Relaxed structures: P63/mmc SrCuAs(10-10) on Fm-3m NaCl(100)

2 cells of SrCuAs(10-10) on 5 of NaCl(100), with [0001] along [01-3]; the film is strained by +3.5% and +3.1% in the plane and −1.4% along its normal. The learned potential PET-MAD placed the film on the substrate, for up to three pairs of terminations. DFT then relaxed up to 6 Å on each side of the interface, with the rest of the substrate held and the rest of the film rigid, and the same atoms of each slab alone.

The interface (24 As, 35 Cl, 24 Cu, 35 Na and 24 Sr atoms), relaxed in r2SCAN+rVV10:
142
Lattice="3.9255 7.8509 0 -7.8509 3.9255 0 0 0 56" pbc="T T F"
Cl -1.96 1.96 7.515
Cl -5.885 5.886 7.515
Cl -1.96 5.886 7.515
Cl 1.966 5.886 7.515
Cl -1.96 9.811 7.515
Na -7.848 3.925 7.621
Na -3.922 3.925 7.621
Na 0.003 3.924 7.621
Na -3.922 7.85 7.621
Na 0.003 7.85 7.621
Na -1.952 1.968 10.329
Na -5.877 5.893 10.329
Na -1.952 5.893 10.329
Na 1.974 5.893 10.329
Na -1.952 9.819 10.329
Cl -7.848 3.925 10.36
Cl -3.923 3.925 10.36
Cl 0.002 3.925 10.36
Cl -3.923 7.85 10.36
Cl 0.003 7.85 10.36
Na 0 0 13.127
Cl -1.963 1.963 13.127
Na -3.926 3.925 13.127
Na 0 3.925 13.127
Cl -5.888 5.888 13.127
Cl -1.963 5.888 13.127
Cl 1.963 5.888 13.127
Na -3.925 7.851 13.127
Na 0 7.851 13.127
Cl -1.963 9.814 13.127
Cl 0 0 15.903
Na -1.963 1.963 15.903
Cl -3.926 3.925 15.903
Cl 0 3.925 15.903
Na -5.888 5.888 15.903
Na -1.963 5.888 15.903
Na 1.963 5.888 15.903
Cl -3.925 7.851 15.903
Cl 0 7.851 15.903
Na -1.963 9.814 15.903
Na 0 0 18.679
Cl -1.963 1.963 18.679
Na -3.926 3.925 18.679
Na 0 3.925 18.679
Cl -5.888 5.888 18.679
Cl -1.963 5.888 18.679
Cl 1.963 5.888 18.679
Na -3.925 7.851 18.679
Na 0 7.851 18.679
Cl -1.963 9.814 18.679
Na -1.977 1.95 21.395
Cl -0.006 3.924 21.444
Cl -3.94 7.846 21.443
Na -1.974 9.827 21.395
Cl -3.922 3.924 21.496
Na -5.891 5.87 21.493
Na -1.974 5.885 21.521
Na 1.945 5.902 21.489
Cl -0.028 7.851 21.492
Cl 3.913 7.852 21.456
Cl -1.915 1.971 24.131
Na -3.989 7.846 24.148
Cl -2.067 9.81 24.129
Na 0.025 3.924 24.152
Na -3.899 3.884 24.329
Cl -5.85 5.894 24.321
Cl 1.882 5.877 24.304
Na -0.08 7.886 24.311
Na 3.893 7.853 24.252
Cl -1.982 5.883 24.418
Cu -1.975 1.089 26.419
Cu -2.068 10.705 26.42
As 3.863 7.856 27.33
As -0.059 9.825 27.33
Sr -5.002 4.904 28.484
Sr 0.942 6.895 28.486
Sr -1.055 2.951 28.589
Sr -3.005 8.848 28.587
As 1.893 3.937 29.637
As -2.032 5.9 29.638
Cu 3.858 7.861 29.729
Cu -0.067 9.825 29.731
Cu -0.066 4.929 30.879
Cu -4 6.871 30.879
As 1.89 8.832 30.91
As -2.026 10.816 30.91
Sr 0.92 1.985 32.101
Sr -3.011 3.952 32.102
Sr 2.866 5.888 32.101
Sr -1.054 7.846 32.101
As -0.07 4.918 33.317
As -3.995 6.881 33.317
Cu 1.893 8.842 33.316
Cu -2.033 10.805 33.316
Cu 1.894 3.935 34.509
Cu -2.031 5.898 34.509
As 3.856 7.862 34.509
As -0.07 9.824 34.509
Sr -1.05 2.955 35.726
Sr -4.976 4.918 35.726
Sr 0.912 6.881 35.724
Sr -3.014 8.844 35.724
As 1.893 3.937 36.94
As -2.032 5.9 36.94
Cu 3.855 7.861 36.939
Cu -0.07 9.823 36.939
Cu -0.069 4.917 38.132
Cu -3.994 6.88 38.132
As 1.893 8.843 38.133
As -2.032 10.806 38.133
Sr 0.912 1.974 39.35
Sr -3.013 3.937 39.35
Sr 2.874 5.9 39.347
Sr -1.051 7.862 39.347
As -0.07 4.918 40.563
As -3.995 6.881 40.563
Cu 1.893 8.842 40.563
Cu -2.033 10.805 40.563
Cu 1.894 3.935 41.755
Cu -2.031 5.898 41.755
As 3.856 7.862 41.756
As -0.07 9.824 41.756
Sr -1.05 2.955 42.973
Sr -4.976 4.918 42.973
Sr 0.912 6.881 42.97
Sr -3.014 8.844 42.97
As 1.891 3.938 44.18
As -2.035 5.9 44.18
Cu 3.856 7.864 44.183
Cu -0.069 9.827 44.183
Cu -0.073 4.92 45.36
Cu -3.998 6.883 45.36
As 1.893 8.843 45.433
As -2.032 10.806 45.433
Sr 0.903 1.963 46.507
Sr -3.023 3.926 46.507
Sr 2.885 5.914 46.505
Sr -1.041 7.877 46.505
As -0.075 4.917 47.778
As -4.001 6.88 47.778
Cu 1.888 3.937 48.536
Cu -2.037 5.9 48.536

The strained slab of P63/mmc SrCuAs(10-10) alone (24 As, 24 Cu and 24 Sr atoms), relaxed in r2SCAN+rVV10:
72
Lattice="3.9255 7.8509 0 -7.8509 3.9255 0 0 0 35.84" pbc="T T F"
Cu 1.871 8.843 6.914
Cu -2.055 10.806 6.914
As 3.834 7.862 7.671
As -0.092 9.824 7.671
Sr -1.069 2.96 8.93
Sr -4.994 4.923 8.93
Sr 0.888 6.875 8.93
Sr -3.038 8.837 8.93
As 1.872 3.935 10.029
As -2.053 5.898 10.029
Cu 3.835 7.861 10.086
Cu -0.09 9.824 10.086
Cu -0.09 4.917 11.268
Cu -4.016 6.88 11.268
As 1.873 8.843 11.281
As -2.053 10.805 11.281
Sr 0.896 1.982 12.482
Sr -3.029 3.945 12.482
Sr 2.849 5.889 12.481
Sr -1.076 7.852 12.481
As -0.089 4.917 13.694
As -4.015 6.88 13.694
Cu 1.873 8.841 13.694
Cu -2.052 10.804 13.694
Cu 1.874 3.934 14.886
Cu -2.051 5.897 14.886
As 3.836 7.86 14.887
As -0.089 9.823 14.887
Sr -1.07 2.954 16.104
Sr -4.995 4.917 16.104
Sr 0.892 6.88 16.101
Sr -3.034 8.843 16.101
As 1.874 3.936 17.317
As -2.052 5.899 17.317
Cu 3.836 7.86 17.317
Cu -0.09 9.822 17.317
Cu -0.088 4.916 18.51
Cu -4.014 6.878 18.51
As 1.874 8.842 18.51
As -2.052 10.805 18.51
Sr 0.893 1.973 19.727
Sr -3.033 3.935 19.727
Sr 2.855 5.899 19.724
Sr -1.071 7.861 19.724
As -0.089 4.917 20.94
As -4.015 6.88 20.94
Cu 1.873 8.841 20.94
Cu -2.052 10.804 20.94
Cu 1.874 3.934 22.133
Cu -2.051 5.897 22.133
As 3.836 7.86 22.133
As -0.089 9.823 22.133
Sr 0.892 6.88 23.348
Sr -3.034 8.843 23.348
Sr -1.07 2.954 23.35
Sr -4.995 4.917 23.35
As 1.871 3.936 24.557
As -2.054 5.899 24.557
Cu 3.837 7.863 24.56
Cu -0.089 9.825 24.56
Cu -0.092 4.919 25.738
Cu -4.018 6.882 25.738
As 1.874 8.842 25.811
As -2.052 10.804 25.811
Sr 0.883 1.962 26.884
Sr -3.042 3.924 26.884
Sr 2.865 5.913 26.883
Sr -1.06 7.875 26.883
As -0.095 4.916 28.155
As -4.02 6.879 28.155
Cu 1.869 3.936 28.913
Cu -2.057 5.898 28.913
